Relaxed structures: Fm-3m TbAs(100) on F-43m GaAs(110)

4 cells of TbAs(100) on 3 of GaAs(110), with [001] along [001]; the film is strained by +2.9% and −3.0% in the plane and +0.3% along its normal. The learned potential PET-MAD placed the film on the substrate, for up to three pairs of terminations. DFT then relaxed up to 6 Å on each side of the interface, with the rest of the substrate held and the rest of the film rigid, and the same atoms of each slab alone.

The interface (52 As, 36 Ga and 16 Tb atoms), relaxed in r2SCAN+rVV10:
104
Lattice="0 5.6497 0 -11.9848 0 0 0 0 48" pbc="T T F"
As -7.998 1.229 7.214
As -4.003 1.229 7.214
As -0.008 1.229 7.214
Ga -9.995 2.421 7.883
Ga -6 2.421 7.883
Ga -2.005 2.421 7.883
Ga -7.991 0.015 9.367
Ga -3.996 0.015 9.367
Ga -0.001 0.015 9.367
As -9.99 4.246 9.467
As -5.995 4.246 9.467
As -2 4.246 9.467
As -7.991 1.387 11.433
As -3.996 1.387 11.433
As -0.001 1.387 11.433
Ga -9.987 2.811 11.464
Ga -5.992 2.811 11.464
Ga -1.998 2.811 11.464
Ga -7.99 0 13.446
Ga -3.995 0 13.446
Ga 0 0 13.446
As -9.987 4.237 13.446
As -5.992 4.237 13.446
As -1.997 4.237 13.446
As -7.99 1.412 15.444
As -3.995 1.412 15.444
As 0 1.412 15.444
Ga -9.987 2.825 15.444
Ga -5.992 2.825 15.444
Ga -1.997 2.825 15.444
Ga -7.99 0 17.441
Ga -3.995 0 17.441
Ga 0 0 17.441
As -9.987 4.237 17.441
As -5.992 4.237 17.441
As -1.997 4.237 17.441
As -7.99 1.412 19.439
As -3.995 1.412 19.439
As 0 1.412 19.439
Ga -9.987 2.825 19.439
Ga -5.992 2.825 19.439
Ga -1.997 2.825 19.439
Ga -7.99 0 21.436
Ga -3.995 0 21.436
Ga 0 0 21.436
As -9.987 4.237 21.436
As -5.992 4.237 21.436
As -1.997 4.237 21.436
As -7.99 1.412 23.434
As -3.995 1.412 23.434
As 0 1.412 23.434
Ga -9.987 2.825 23.434
Ga -5.992 2.825 23.434
Ga -1.997 2.825 23.434
As -9.964 4.244 25.398
As -2.021 4.245 25.398
Ga 0 5.606 25.38
Ga -7.968 0.014 25.465
Ga -4.017 0.014 25.465
As -5.992 4.223 25.48
As 0 1.364 27.325
Ga -10.015 2.79 27.339
Ga -1.969 2.79 27.338
As -7.987 1.427 27.51
As -3.998 1.427 27.51
Ga -5.992 2.839 27.518
Ga -0.001 5.647 29.343
As -10.074 4.032 29.374
As -1.911 4.031 29.373
Ga -8.278 5.606 29.465
Ga -3.705 5.606 29.465
As -5.992 4.436 29.571
As -5.99 3.285 31.779
As -8.921 0.538 31.935
As -3.06 0.537 31.935
Tb -9.123 3.325 32.039
Tb -2.857 3.325 32.039
Tb -5.99 0.483 32.077
Tb -11.982 0.502 32.2
As -11.983 3.293 32.211
Tb -8.966 0.523 34.95
As -5.99 0.547 34.911
Tb -3.015 0.523 34.95
As -8.952 3.353 34.946
As -3.028 3.353 34.946
As -11.983 0.514 35.016
Tb -11.983 3.34 35.002
Tb -5.99 3.379 34.974
As -8.988 0.533 37.845
As -2.996 0.533 37.845
As -5.992 3.358 37.845
As 0 3.358 37.845
Tb -11.981 0.531 37.874
Tb -5.988 0.531 37.874
Tb -8.985 3.356 37.874
Tb -2.992 3.356 37.874
Tb -8.99 0.533 40.666
Tb -2.997 0.533 40.666
Tb -5.994 3.358 40.666
Tb -0.001 3.358 40.666
As -11.983 0.533 40.811
As -5.991 0.533 40.811
As -8.987 3.358 40.811
As -2.994 3.358 40.811

The strained slab of Fm-3m TbAs(100) alone (16 As and 16 Tb atoms), relaxed in r2SCAN+rVV10:
32
Lattice="0 5.6497 0 -11.9848 0 0 0 0 22.4" pbc="T T F"
As -8.985 0.503 6.8
As -2.993 0.503 6.8
As -11.981 3.328 6.8
As -5.989 3.328 6.8
Tb -11.984 0.503 6.949
Tb -5.991 0.503 6.949
Tb -8.987 3.328 6.949
Tb -2.995 3.328 6.949
Tb -8.985 0.501 9.735
Tb -2.992 0.501 9.735
Tb -11.981 3.326 9.735
Tb -5.988 3.326 9.735
As -11.981 0.503 9.773
As -5.989 0.503 9.773
As -8.985 3.328 9.773
As -2.993 3.328 9.773
As -8.986 0.499 12.634
As -2.994 0.499 12.634
As -11.983 3.324 12.634
As -5.99 3.324 12.634
Tb -11.979 0.497 12.663
Tb -5.987 0.497 12.663
Tb -8.983 3.322 12.663
Tb -2.99 3.322 12.663
Tb -8.988 0.499 15.455
Tb -2.995 0.499 15.455
Tb -5.992 3.324 15.455
Tb 0.001 3.324 15.455
As -11.981 0.499 15.6
As -5.989 0.499 15.6
As -8.985 3.324 15.6
As -2.993 3.324 15.6
